Relaxed structures from a DFT study of the gas-phase protolysis Ni(CH2CHCH2)2 + HCl → Ni(CH2CHCH2)Cl + CH3CHCH2

They can include metastable forms and fragments. Learned potentials proposed many of the starting structures.

The products' complex (6 C, 1 Cl, 11 H and 1 Ni atoms, singlet), relaxed in ωB97X-D3(BJ):
19
pbc="F F F"
Ni -0.305 0.597 -0.057
C 0.39 2.483 -0.066
H -0.316 2.895 -0.796
H 0.474 3.026 0.877
C 1.395 1.596 -0.476
H 2.241 1.387 0.189
C 1.076 0.69 -1.507
H 0.44 1.022 -2.338
H 1.754 -0.137 -1.736
C -0.264 -1.902 1.571
H -0.15 -2.993 1.691
H -1.21 -1.577 2.022
C -0.21 -1.56 0.108
H 0.723 -1.811 -0.408
C -1.283 -1.179 -0.649
H -1.21 -1.149 -1.741
H -2.276 -1.077 -0.204
Cl -1.83 1.114 1.403
H 0.561 -1.423 2.12
